Relaxed structures from a DFT study of an O vacancy near the interface of amorphous HfO2 on amorphous InGaZn4O7

They can include metastable forms and reference structures, such as a clean host or a free molecule. Learned potentials proposed many of the starting structures, and made any amorphous part.

A reaction's end (Ga11H2Hf40In11O156Zn44, charge +2), relaxed in r2SCAN:
264
Lattice="11 0 0 0 11 0 0 0 26.5684" pbc="T T T"
O 4.374 8.628 0.131
O 0.018 7.163 0.548
O 2.975 6.494 0.608
In 1.43 2.579 0.915
O 9.716 9.503 0.898
O 6.752 8.958 0.967
Zn 7.365 7.105 1.111
O 1.908 10.016 1.124
Zn 0.049 10.856 1.173
O 6.169 5.567 1.285
Zn 5.899 1.851 1.484
O 1.283 4.54 1.478
Zn 2.905 8.367 1.471
O 5.257 0.004 1.581
In 7.969 10.507 1.626
Zn 4.415 6 1.97
Zn 3.371 0.104 2.1
O 10.832 1.599 2.103
Zn 10.152 7.897 2.194
O 7.788 1.462 2.278
O 2.608 1.85 2.488
O 5.353 3.31 2.58
Zn 5.567 9.097 2.607
O 8.876 4.144 2.693
Zn 6.9 4.416 2.709
Ga 9.255 2.384 2.838
O 8.414 7.256 2.778
O 4.212 7.799 2.874
Zn 1.444 5.213 3.239
O 3.427 5.432 3.602
O 0.088 6.541 3.647
O 7.051 9.971 3.615
Zn 0.965 1.863 3.772
In 3.71 3.235 3.764
O 10.264 9.215 3.9
O 3.956 10.569 3.955
In 9.017 5.735 4.144
Zn 5.751 0.251 4.375
O 1.693 3.554 4.436
O 2.17 8.375 4.533
O 9.917 1.891 4.562
O 7.065 4.896 4.633
Ga 3.579 7.033 4.639
Zn 8.226 8.769 4.567
Ga 0.386 7.982 4.772
Zn 10.14 10.961 4.762
O 5.009 2.065 5.023
O 1.26 0.315 5.1
Ga 2.729 10.041 5.162
Zn 6.352 3.37 5.484
O 8.268 7.213 5.684
O 5.047 7.4 5.686
Zn 1.033 4.711 5.932
O 10.04 4.979 5.869
Zn 9.543 3.093 6.147
Zn 6.508 6.154 6.111
O 8.868 10.359 6.104
O 2.39 6.117 6.237
O 5.99 10.853 6.367
O 0.086 7.947 6.575
Ga 1.168 1.367 6.661
O 7.748 2.421 6.735
Zn 5.357 8.99 6.74
Zn 4.665 1.315 6.771
Ga 7.673 0.5 6.934
O 0.459 3.02 6.931
O 5.327 4.503 6.875
O 3.287 9.501 6.869
In 9.456 6.584 7.34
O 2.841 1.135 7.397
Zn 10.205 9.572 7.395
Zn 3.694 5.302 7.489
Zn 1.978 7.675 7.554
O 0.051 0.333 7.7
O 7.613 5.525 7.954
O 6.344 8.344 8.334
In 6.567 3.652 8.415
O 5.216 2.019 8.505
Ga 2.662 10.469 8.463
O 7.694 0.267 8.744
Zn 0.636 3.89 8.737
O 10.695 5.585 8.729
O 3.473 6.91 8.836
O 9.399 8.39 8.763
O 1.432 9.116 8.816
O 2.599 4.159 8.881
Zn 3.305 2.367 9.211
Ga 0.225 0.93 9.448
Zn 4.63 8.363 9.431
Zn 5.745 0.544 9.617
In 6.726 6.463 9.589
O 4.19 10.254 9.587
O 2.031 0.781 9.826
O 10.666 2.603 9.822
In 7.708 9.348 9.803
O 5.336 4.901 10.024
In 10.95 8.947 10.324
Zn 8.266 1.345 10.43
O 7.353 3.109 10.397
In 3.28 5.521 10.447
O 10.099 10.881 10.398
Ga 10.282 5.922 10.463
O 6.046 8.003 10.84
O 8.423 6.122 10.855
O 4.053 2.104 11.043
O 0.543 7.111 11.082
O 6.893 10.982 11.092
Zn 5.56 3.353 11.352
O 8.941 8.879 11.515
In 3.325 10.992 11.521
Zn 8.412 4.259 11.599
O 10.405 4.548 11.71
Zn 10.758 2.625 11.785
O 1.58 9.794 11.926
O 2.269 4.606 12.072
O 3.701 6.894 12.101
Zn 2.055 7.953 12.191
O 9.075 1.585 12.297
Zn 9.426 10.624 12.275
Zn 2.715 2.678 12.39
Zn 8.291 7.375 12.512
Ga 5.161 7.957 12.542
O 4.701 9.743 12.592
Zn 6.378 10.78 12.941
O 1.004 1.813 12.987
Zn 0.56 5.45 13.049
O 5.113 4.011 13.156
O 6.54 7.048 13.399
O 3.684 0.943 13.461
O 8.157 4.088 13.526
Zn 3.456 5.126 13.616
Zn 1.06 10.859 13.671
O 6.518 1.617 13.772
O 9.56 6.625 13.803
O 1.375 7.123 13.806
Ga 8.25 2.255 13.857
Zn 6.456 5.096 13.919
O 10.219 9.967 13.93
Zn 10.703 8.093 14.317
O 7.143 9.612 14.312
O 2.924 3.216 14.391
O 10.939 4.242 14.606
Zn 4.084 10.269 14.596
Hf 4.782 2.24 14.657
O 4.506 8.205 14.739
O 2.19 9.746 14.896
Hf 1.121 2.673 15.001
O 9.315 1.518 15.172
Hf 9.247 5.207 15.237
Hf 2.588 7.731 15.414
Hf 8.748 10.288 15.396
O 3.087 5.764 15.453
Hf 6.52 7.836 15.501
O 0.909 0.827 15.619
O 7.234 5.87 15.559
O 4.76 0.693 16.01
O 5.067 3.762 16.036
O 8.524 8.288 16.013
O 8.171 3.729 16.191
O 0.613 8.067 16.164
O 7.544 0.453 16.543
O 1.879 3.248 16.832
Hf 1.236 10.238 16.83
O 10.13 10.039 16.861
O 9.77 5.969 17.002
O 5.401 6.571 17.011
O 5.884 9.104 16.997
Hf 3.388 4.613 17.1
Hf 8.764 2.058 17.186
O 2.877 8.743 17.209
Hf 6.601 4.707 17.322
Hf 10.098 7.905 17.481
Hf 5.849 0.06 17.624
O 10.307 3.493 17.941
O 1.866 0.618 18.087
Hf 4.49 7.934 18.167
O 7.22 2.804 18.263
O 2.981 6.212 18.345
O 10.098 1.096 18.467
Hf 0.906 2.259 18.538
O 4.898 4.284 18.495
O 7.714 5.726 18.708
O 8.583 8.553 18.744
O 0.205 9.271 18.862
O 7.489 0.221 19.015
O 4.707 9.894 18.961
Hf 9.601 5.037 19.091
O 0.16 6.559 19.101
O 5.113 1.521 19.217
O 2.307 3.783 19.265
Hf 9.333 10.406 19.416
O 5.643 7.43 19.834
Hf 1.81 5.685 20.017
Hf 4.212 3.3 20.097
Hf 7.19 1.996 20.215
O 8.731 3.435 20.252
Hf 7.702 7.643 20.291
Hf 4.391 0.026 20.531
O 2.377 10.561 20.543
O 0.67 1.959 20.569
O 2.703 7.599 20.63
Hf 1.213 8.969 20.552
O 10.924 4.611 20.756
O 8.944 6.285 20.936
O 8.964 0.947 20.964
H 10.822 10.41 20.976
O 5.962 3.431 21.088
O 8.721 9.331 21.121
O 3.594 5.026 21.21
O 3.479 1.745 21.308
O 6.208 0.498 21.417
Hf 10.061 2.737 21.582
Hf 4.739 7.387 21.662
H 8.579 0.6 21.805
O 4.613 9.48 21.915
Hf 1.721 0.887 22.003
O 10.935 7.918 21.985
O 6.741 8.144 22.157
O 1.397 5.893 22.321
Hf 10.231 5.861 22.437
O 7.918 2.552 22.647
O 5.905 5.94 22.561
O 1.376 9.693 22.633
Hf 10.01 9.786 22.827
O 10.85 1.119 22.929
Hf 6.373 10.117 22.863
O 1.806 3.06 22.977
Hf 6.575 4.078 22.968
Hf 2.92 4.638 23.122
O 10.362 3.904 23.211
O 3.578 7.219 23.313
Hf 1.549 7.719 23.407
O 8.274 10.889 23.353
O 8.342 5.487 23.495
O 4.651 3.53 23.645
O 8.908 8.31 23.799
O 2.345 0.793 23.997
Hf 7.17 7.116 24.071
O 5.699 0.568 24.245
O 0.026 6.751 24.485
Hf 7.795 1.477 24.628
Hf 0.519 2.409 24.558
O 5.992 8.853 24.561
O 2.509 5.644 24.848
O 10.912 9.674 24.757
Hf 4.052 1.946 24.917
Zn 9.164 4.152 24.897
O 7.217 3.531 24.952
O 9.555 2.055 25.111
O 2.265 8.462 25.146
O 5.658 6.105 25.186
Hf 3.967 7.157 25.432
Hf 1.917 10.431 25.483
O 2.391 2.91 25.624
O 10.994 4.097 25.743
Hf 9.898 8.135 25.668
O 8.212 7.063 25.906
O 3.756 0.161 25.973
O 7.376 0.297 26.247
O 0.744 0.96 26.185
Zn 5.965 4.419 26.246
Hf 5.589 10.175 26.16
O 5.164 2.624 26.386
Hf 1.12 5.663 26.379

A reaction's end (Ga11H2Hf40In11O156Zn44, charge +2), relaxed in r2SCAN:
264
Lattice="11 0 0 0 11 0 0 0 26.5684" pbc="T T T"
O 4.409 8.611 0.111
O 10.967 7.107 0.538
O 2.967 6.465 0.651
In 1.455 2.51 0.89
O 6.78 8.947 0.904
O 9.724 9.482 0.889
Zn 7.361 7.091 1.111
Zn 0.158 10.756 1.148
O 1.933 10.001 1.22
O 6.184 5.545 1.3
Zn 5.911 1.8 1.458
O 1.27 4.475 1.49
Zn 2.897 8.368 1.451
O 5.204 10.975 1.499
In 7.984 10.485 1.606
O 10.831 1.552 2.039
Zn 4.436 5.991 1.981
Zn 3.352 0.065 2.116
Zn 10.162 7.884 2.189
O 7.798 1.435 2.28
O 2.612 1.833 2.493
O 5.352 3.27 2.539
Zn 5.555 9.111 2.525
O 8.884 4.116 2.684
Zn 6.905 4.363 2.706
Ga 9.276 2.355 2.815
O 8.418 7.246 2.779
O 4.228 7.794 2.858
Zn 1.46 5.183 3.239
O 3.443 5.417 3.606
O 0.102 6.519 3.638
O 7.044 9.949 3.579
Zn 0.97 1.845 3.746
In 3.726 3.212 3.754
O 10.269 9.188 3.895
O 3.979 10.566 3.967
In 9.027 5.711 4.133
Zn 5.773 0.228 4.381
O 1.71 3.531 4.44
O 9.953 1.875 4.534
O 2.184 8.363 4.537
Zn 8.22 8.723 4.507
O 7.072 4.88 4.62
Ga 3.6 7.034 4.619
Zn 10.152 10.937 4.747
Ga 0.4 7.961 4.766
O 5.032 2.058 5.018
O 1.271 0.299 5.093
Ga 2.742 10.032 5.158
Zn 6.37 3.359 5.491
O 8.273 7.197 5.673
O 5.053 7.391 5.689
Zn 1.047 4.697 5.927
O 10.05 4.967 5.863
Zn 9.562 3.076 6.129
Zn 6.518 6.145 6.098
O 8.88 10.363 6.096
O 2.391 6.107 6.24
O 6.004 10.847 6.371
Ga 1.181 1.358 6.648
O 0.092 7.938 6.57
O 7.769 2.416 6.728
Zn 5.366 8.983 6.737
Zn 4.677 1.311 6.766
Ga 7.689 0.497 6.93
O 0.465 3.008 6.928
O 5.342 4.503 6.873
O 3.296 9.494 6.87
In 9.464 6.577 7.333
O 2.853 1.133 7.393
Zn 10.209 9.567 7.379
Zn 3.705 5.303 7.479
Zn 1.988 7.672 7.546
O 0.07 0.323 7.696
O 7.623 5.526 7.963
O 6.351 8.346 8.338
In 6.576 3.659 8.42
O 5.228 2.022 8.501
Ga 2.667 10.466 8.458
O 7.702 0.274 8.743
Zn 0.639 3.893 8.726
O 10.686 5.579 8.74
O 3.481 6.908 8.834
O 9.405 8.389 8.754
O 1.446 9.107 8.82
O 2.603 4.157 8.876
Zn 3.313 2.367 9.205
Ga 0.23 0.933 9.44
Zn 4.634 8.364 9.426
Zn 5.748 0.542 9.61
In 6.735 6.463 9.598
O 4.195 10.256 9.586
O 2.036 0.781 9.823
O 10.676 2.606 9.822
In 7.715 9.35 9.794
O 5.336 4.905 10.022
In 10.951 8.945 10.314
Zn 8.263 1.365 10.422
O 7.363 3.131 10.409
In 3.276 5.52 10.438
O 10.102 10.878 10.384
Ga 10.278 5.923 10.474
O 6.045 8.001 10.844
O 8.423 6.129 10.883
O 4.06 2.109 11.04
O 0.542 7.114 11.086
O 6.9 10.987 11.088
Zn 5.565 3.364 11.352
O 8.931 8.871 11.509
In 3.32 10.995 11.515
Zn 8.407 4.278 11.643
O 10.406 4.562 11.739
Zn 10.771 2.64 11.777
O 1.578 9.806 11.936
O 2.273 4.604 12.076
O 3.696 6.888 12.107
Zn 2.056 7.965 12.191
Zn 9.409 10.634 12.241
O 9.082 1.609 12.285
Zn 2.737 2.683 12.401
Zn 8.28 7.387 12.545
Ga 5.161 7.952 12.535
O 4.687 9.734 12.589
Zn 6.361 10.777 12.927
O 1.012 1.844 12.999
Zn 0.565 5.461 13.07
O 5.137 4.016 13.159
O 6.515 7.038 13.426
O 3.699 0.95 13.455
O 8.177 4.117 13.58
Zn 3.493 5.157 13.579
Zn 1.038 10.883 13.682
O 6.533 1.612 13.768
Ga 8.259 2.28 13.842
O 1.359 7.144 13.803
O 9.528 6.676 13.885
O 10.192 10 13.895
Zn 6.468 5.087 13.987
Zn 10.712 8.145 14.314
O 7.116 9.603 14.299
O 2.957 3.231 14.42
Zn 4.06 10.269 14.594
Hf 4.804 2.237 14.656
O 10.942 4.294 14.662
O 4.475 8.231 14.769
O 2.16 9.758 14.912
Hf 1.14 2.714 14.999
O 9.281 1.535 15.179
Hf 9.275 5.273 15.34
O 3.111 5.782 15.408
Hf 2.548 7.736 15.435
Hf 8.701 10.353 15.357
Hf 6.465 7.847 15.522
O 0.937 0.883 15.634
O 7.252 5.905 15.62
O 4.741 0.699 16.018
O 5.145 3.774 16.02
O 8.446 8.354 16.084
O 0.596 8.029 16.18
O 8.207 3.786 16.266
O 7.501 0.482 16.552
O 10.166 10.053 16.681
O 1.867 3.299 16.843
Hf 1.244 10.283 16.85
Hf 3.421 4.62 17.043
O 5.361 6.55 17.031
O 5.84 9.095 17.02
O 9.801 6.046 17.146
Hf 8.735 2.07 17.211
O 2.832 8.752 17.239
Hf 6.601 4.715 17.376
Hf 10.009 8.059 17.437
Hf 5.806 0.056 17.642
O 1.923 0.648 18.105
O 10.29 3.522 18.052
Hf 4.426 7.907 18.201
O 10.126 1.066 18.345
O 2.957 6.16 18.285
O 7.255 2.846 18.351
Hf 0.922 2.274 18.532
O 4.884 4.239 18.487
O 7.687 5.799 18.798
O 0.152 9.444 18.778
O 8.619 8.637 18.861
O 7.478 0.252 19.005
O 4.689 9.864 18.975
O 5.083 1.47 19.227
Hf 9.584 5.063 19.182
O 2.315 3.723 19.31
O 0.355 6.859 19.38
Hf 9.287 10.561 19.519
O 5.629 7.384 19.813
Hf 4.21 3.21 20.076
Hf 1.893 5.639 20.051
Hf 7.663 7.581 20.241
Hf 7.228 1.956 20.316
O 8.673 3.582 20.382
Hf 1.079 8.699 20.36
O 2.814 7.591 20.513
O 0.652 1.904 20.553
O 2.338 10.308 20.612
Hf 4.356 10.938 20.57
O 10.971 4.616 20.736
O 9.023 1.038 20.873
O 9.056 6.377 20.92
O 5.93 3.398 21.108
H 10.92 10.333 21.109
O 3.634 5.051 21.165
O 3.392 1.644 21.268
O 8.501 9.478 21.281
O 6.195 0.458 21.403
Hf 10.034 2.682 21.562
Hf 4.705 7.379 21.64
Hf 1.667 0.725 21.914
O 4.715 9.424 21.914
O 10.978 8.082 22.044
O 6.751 7.972 22.102
O 1.422 5.99 22.276
Hf 10.282 5.85 22.431
O 5.76 5.891 22.636
O 7.865 2.505 22.674
Hf 6.652 9.986 22.68
Hf 6.584 4.089 22.94
Hf 9.911 9.908 22.884
O 10.867 1.129 22.958
O 1.832 3.332 22.984
Hf 3.064 4.782 23.127
O 1.622 9.794 23.074
O 10.319 3.879 23.22
O 3.552 7.225 23.332
O 8.318 5.508 23.4
Hf 1.535 7.747 23.475
O 8.283 10.923 23.537
O 4.679 3.518 23.65
O 8.82 8.346 23.813
O 2.324 1.055 23.885
Hf 7.13 7.084 24.092
O 5.74 0.618 24.197
Hf 0.656 2.534 24.445
O 10.951 6.741 24.434
O 6.076 8.892 24.47
Hf 7.586 1.49 24.609
O 10.784 9.69 24.787
Hf 4.065 1.932 24.875
Zn 9.165 4.254 24.902
O 2.452 5.672 24.863
O 7.284 3.599 24.956
Hf 1.844 10.448 25.129
O 9.541 1.983 25.185
O 5.612 6.114 25.231
O 2.173 8.413 25.277
Hf 3.914 7.146 25.475
O 2.436 2.947 25.655
O 10.977 4.09 25.727
Hf 9.85 8.103 25.658
O 3.712 0.059 25.755
H 9.858 1.483 25.95
O 8.207 6.954 25.893
O 0.76 0.942 26.08
Hf 5.584 10.163 26.07
O 7.345 0.339 26.275
O 5.246 2.576 26.326
Zn 5.978 4.413 26.258
Hf 1.112 5.63 26.428

A reaction's end (Ga11H2Hf40In11O156Zn44, charge +2), relaxed in r2SCAN:
264
Lattice="11 0 0 0 11 0 0 0 26.5684" pbc="T T T"
O 4.378 8.595 0.192
O 2.977 6.427 0.644
O 10.964 7.114 0.563
In 1.447 2.506 0.908
O 9.704 9.49 0.883
O 6.741 8.978 0.977
Zn 7.343 7.125 1.136
Zn 0.132 10.781 1.1
O 6.178 5.567 1.304
O 1.881 9.964 1.35
Zn 5.886 1.832 1.498
O 1.235 4.473 1.491
Zn 2.854 8.333 1.481
O 5.178 0.01 1.569
In 7.982 10.512 1.614
Zn 4.424 5.984 1.995
O 10.835 1.556 2.056
Zn 3.308 0.043 2.159
Zn 10.165 7.91 2.198
O 7.782 1.454 2.301
O 2.617 1.841 2.507
O 5.365 3.305 2.591
Zn 5.535 9.114 2.606
O 8.893 4.131 2.683
Zn 6.921 4.396 2.705
Ga 9.278 2.367 2.802
O 8.419 7.262 2.795
O 4.218 7.778 2.892
Zn 1.451 5.179 3.234
O 3.427 5.412 3.622
O 7.052 9.967 3.605
Zn 0.966 1.843 3.75
O 0.105 6.522 3.652
In 3.717 3.219 3.77
O 10.264 9.189 3.906
O 3.996 10.552 3.996
In 9.042 5.717 4.135
Zn 5.784 0.254 4.385
O 1.7 3.529 4.449
O 9.944 1.881 4.533
Zn 8.223 8.717 4.497
O 7.091 4.89 4.629
Ga 3.598 7.029 4.634
O 2.184 8.36 4.568
Zn 10.148 10.946 4.734
Ga 0.399 7.967 4.773
O 5.032 2.062 5.028
O 1.277 0.299 5.097
Ga 2.744 10.03 5.173
Zn 6.37 3.369 5.475
O 8.28 7.204 5.682
O 5.052 7.386 5.708
Zn 1.051 4.699 5.928
O 10.057 4.969 5.87
Zn 9.566 3.079 6.122
Zn 6.53 6.152 6.097
O 8.896 10.381 6.105
O 2.396 6.105 6.255
O 6.017 10.851 6.382
Ga 1.191 1.358 6.647
O 0.097 7.942 6.579
O 7.773 2.425 6.733
Zn 5.381 8.989 6.73
Zn 4.687 1.306 6.769
Ga 7.699 0.507 6.931
O 0.468 3.002 6.929
O 5.36 4.509 6.877
O 3.31 9.499 6.882
In 9.477 6.578 7.33
O 2.865 1.141 7.396
Zn 10.208 9.57 7.372
Zn 3.721 5.304 7.474
Zn 1.999 7.671 7.545
O 0.111 0.301 7.708
O 7.647 5.523 7.971
O 6.37 8.348 8.336
In 6.605 3.655 8.408
O 5.251 2.027 8.497
Ga 2.679 10.47 8.458
O 7.725 0.276 8.746
Zn 0.653 3.893 8.717
O 10.716 5.59 8.733
O 3.505 6.907 8.837
O 9.419 8.395 8.761
O 1.482 9.094 8.835
O 2.616 4.158 8.875
Zn 3.336 2.372 9.187
Ga 0.254 0.933 9.441
Zn 4.65 8.368 9.417
Zn 5.781 0.55 9.601
In 6.746 6.466 9.59
O 4.223 10.264 9.578
O 2.06 0.791 9.827
O 10.66 2.602 9.788
In 7.727 9.349 9.793
O 5.358 4.905 10.033
In 10.97 8.949 10.301
Zn 8.295 1.364 10.411
O 7.385 3.127 10.408
In 3.303 5.522 10.433
O 10.132 10.887 10.403
Ga 10.292 5.929 10.461
O 6.055 8.001 10.84
O 8.439 6.133 10.873
O 4.093 2.115 11.023
O 0.537 7.122 11.103
O 6.924 10.992 11.091
Zn 5.588 3.367 11.348
O 8.949 8.879 11.51
In 3.376 10.993 11.493
Zn 8.42 4.281 11.63
Zn 10.757 2.641 11.736
O 10.416 4.561 11.718
O 1.622 9.789 11.878
O 2.287 4.608 12.055
O 3.723 6.878 12.125
Zn 2.073 7.947 12.183
O 9.089 1.598 12.295
Zn 2.736 2.682 12.337
Zn 9.414 10.629 12.252
Zn 8.327 7.381 12.528
Ga 5.192 7.942 12.542
O 4.741 9.737 12.595
O 1.018 1.849 12.919
Zn 6.417 10.782 12.934
Zn 0.571 5.443 13.05
O 5.165 4.011 13.174
O 3.711 0.951 13.426
O 6.578 7.05 13.411
Zn 1.078 10.865 13.536
O 8.201 4.116 13.572
Zn 3.497 5.125 13.582
O 6.55 1.611 13.799
Ga 8.275 2.279 13.845
O 1.387 7.1 13.797
Zn 6.505 5.112 13.944
O 9.557 6.655 13.882
O 10.231 9.976 13.898
Zn 10.749 8.116 14.302
O 7.169 9.623 14.33
O 2.942 3.223 14.36
Zn 4.119 10.254 14.541
Hf 4.795 2.24 14.638
O 10.939 4.278 14.651
O 4.549 8.168 14.725
O 2.236 9.661 14.736
Hf 1.143 2.694 14.934
O 9.303 1.53 15.187
Hf 9.286 5.27 15.344
O 1.038 0.804 15.429
O 3.09 5.705 15.442
Hf 2.64 7.664 15.385
Hf 8.768 10.332 15.387
Hf 6.522 7.853 15.524
O 7.262 5.909 15.606
O 4.739 0.668 15.983
O 5.061 3.733 16.058
O 8.542 8.336 16.073
O 8.175 3.797 16.247
O 0.675 8.062 16.173
O 7.559 0.426 16.618
Hf 1.327 10.209 16.574
O 10.273 10.046 16.713
O 1.841 3.176 16.809
O 5.38 6.569 17.018
O 5.881 9.092 17.024
Hf 3.353 4.566 17.119
O 2.92 8.773 17.12
Hf 8.703 2.093 17.195
O 9.842 6.058 17.151
Hf 6.555 4.72 17.355
Hf 10.088 8.034 17.477
Hf 5.79 0.052 17.633
O 10.268 3.527 17.99
O 1.644 0.525 18.072
Hf 4.455 7.912 18.19
O 7.211 2.809 18.338
O 2.95 6.211 18.292
O 10.013 1.108 18.4
Hf 0.834 2.297 18.535
O 4.86 4.28 18.508
O 7.64 5.755 18.754
O 8.632 8.617 18.794
H 0.738 10.537 18.779
O 4.623 9.894 18.928
O 0.182 9.673 18.968
O 7.337 0.19 19.099
O 5.015 1.501 19.195
O 2.29 3.783 19.198
Hf 9.475 5.002 19.187
O 0.414 7.125 19.373
Hf 9.17 10.569 19.528
O 5.648 7.478 19.838
Hf 1.849 5.704 20.047
Hf 4.169 3.252 20.097
O 8.676 3.519 20.336
Hf 7.69 7.687 20.315
Hf 7.16 1.956 20.352
O 0.597 1.933 20.549
Hf 4.292 10.99 20.519
O 10.973 4.732 20.621
O 2.8 7.606 20.62
Hf 1.097 8.745 20.563
O 2.306 10.398 20.569
O 8.944 0.985 20.933
O 8.992 6.355 20.92
O 5.892 3.424 21.112
O 3.334 1.697 21.232
O 3.538 5.003 21.189
O 8.767 9.335 21.165
H 0.027 10.379 21.294
O 6.076 0.531 21.454
Hf 9.974 2.643 21.608
Hf 4.71 7.445 21.676
O 4.574 9.495 21.926
Hf 1.628 0.759 21.955
O 10.97 8.047 22.148
O 6.732 8.201 22.155
O 1.38 5.962 22.302
Hf 10.233 5.889 22.471
O 5.877 5.969 22.54
O 7.83 2.551 22.639
Hf 9.832 9.904 22.89
Hf 6.29 10.17 22.913
O 10.812 1.101 22.97
O 1.71 3.214 22.972
Hf 6.524 4.107 22.986
O 1.736 9.717 23.04
O 10.287 3.936 23.14
Hf 2.903 4.685 23.134
O 3.586 7.239 23.359
O 8.298 5.515 23.478
Hf 1.554 7.701 23.544
O 8.153 10.872 23.488
O 4.603 3.537 23.653
O 8.836 8.317 23.824
O 2.334 1.012 23.893
Hf 7.128 7.138 24.077
O 5.649 0.618 24.273
Hf 0.529 2.458 24.543
O 10.938 6.717 24.488
O 5.914 8.862 24.573
Hf 7.746 1.508 24.678
O 2.426 5.709 24.837
O 10.809 9.669 24.755
Hf 4.025 1.956 24.938
Zn 9.133 4.177 24.88
O 7.185 3.562 24.957
O 9.532 2.081 25.079
Hf 1.849 10.422 25.108
O 5.622 6.08 25.183
O 2.181 8.4 25.331
Hf 3.952 7.151 25.486
O 2.373 2.969 25.648
O 10.956 4.115 25.709
Hf 9.85 8.108 25.68
O 3.657 0.083 25.852
O 8.158 7.054 25.917
O 0.79 0.906 26.088
Hf 5.518 10.181 26.191
O 7.302 0.343 26.291
Zn 5.943 4.423 26.275
O 5.141 2.625 26.411
Hf 1.095 5.633 26.422
